Tetragonal Mg2PAt from first principles

Mg2PAt was derived from Zn2PAt (I-42d; itself a constructed crystal) by replacing Zn by Mg.

Structure relaxed by r2SCAN in our DFT code. Also run on that structure: the hybrid HSE06 (our DFT code). Relaxed separately: PBEsol (our DFT code) and the machine-learned potential PET-MAD-S 1.6+D3(BJ).

Computing times, on virtual CPUs of a shared AMD EPYC server
Method | k-points | One run
r2SCAN (our DFT code) | 6×6×6 | 1.9 min on 1 CPU
PBEsol (our DFT code) | 6×6×6 | 76 s on 1 CPU
LAK (VASP) | 6×6×6 | not given
TASK (VASP) | 6×6×6 | not given
HSE06 (our DFT code) | 3×3×3 | 51 s on 2 CPUs
N12-SX (VASP) | 3×3×3 | not given
PET-MAD-S 1.6+D3(BJ) | n/a | under 1 s on 1 CPU
One run is the wall time to compute the 8-atom cell from scratch, at fixed geometry with those k-points, plus any analysis of its bands, orbitals and charges, which differs between methods.

The formation energy's elemental references include orthorhombic P. Spin-orbit coupling splits the 6p bands of At by 2 eV or more, so the gaps, masses and densities of states of a method without it are rough.

The crystal is tetragonal (I-42d). Its primitive cell in POSCAR format:
Mg2PAt
1.0
-3.19 3.19 6.1886
3.19 -3.19 6.1886
3.19 3.19 -6.1886
P Mg At
2 4 2
Direct
0.75 0.25 0.5
0 0 0
0.7131 0.625 0.5881
0.375 0.9631 0.0881
0.0369 0.125 0.4119
0.875 0.2869 0.9119
0.25 0.75 0.5
0.5 0.5 0

Mg has 2 At at 3.10 and 2 P at 2.45 Å.

Property | r2SCAN | HSE06 | PBEsol | PET-MAD-S 1.6+D3(BJ)
Band gap (eV) | 2.20 | 2.40 | 1.53 | n/a
Formation energy (eV/atom) | −0.840 | n/a | −0.636 | −0.782
Volume per atom (Å³) | 31.49 | n/a | 31.08 | 30.91
Mean static permittivity | 9.2 | n/a | 10.1 | n/a
Bulk modulus (GPa) | n/a | n/a | 32 | 30
Harmonic-mean electron mass (m_e) | 0.171 | n/a | 0.139 | n/a

In r2SCAN the gap is nearly direct; the conduction edge is mainly Mg s and P s. TASK in the program VASP disagrees on the band gap, giving 3.65 eV.

At 0 K, r2SCAN finds no imaginary vibration at the zone centre.